Relaxed crystal structures

YTh3O4Te4 (P4mm), no spin, relaxed in r2SCAN:
{"group": "P4mm", "cell": {"a": 5.722, "c": 8.215}, "sites": [["Y", "1a", 0, 0, 0.15], ["Th", "1b", 0.5, 0.5, 0.1609], ["Th", "2c", 0.5, 0, 0.8496], ["O", "4d", 0.2515, 0.2515, 0], ["Te", "1a", 0, 0, 0.6493], ["Te", "1b", 0.5, 0.5, 0.646], ["Te", "2c", 0.5, 0, 0.3494]]}

ZrOSe (P4/nmm), relaxed in r2SCAN:
{"group": "P4/nmm", "origin": 2, "cell": {"a": 3.53, "c": 8.542}, "sites": [["Zr", "2c", 0.25, 0.25, 0.1467], ["O", "2a", 0.75, 0.25, 0], ["Se", "2c", 0.25, 0.25, 0.6876]]}

PaOSe (P4/nmm), relaxed in r2SCAN:
{"group": "P4/nmm", "origin": 2, "cell": {"a": 3.907, "c": 7.136}, "sites": [["Pa", "2c", 0.25, 0.25, 0.189], ["O", "2a", 0.75, 0.25, 0], ["Se", "2c", 0.25, 0.25, 0.6372]]}
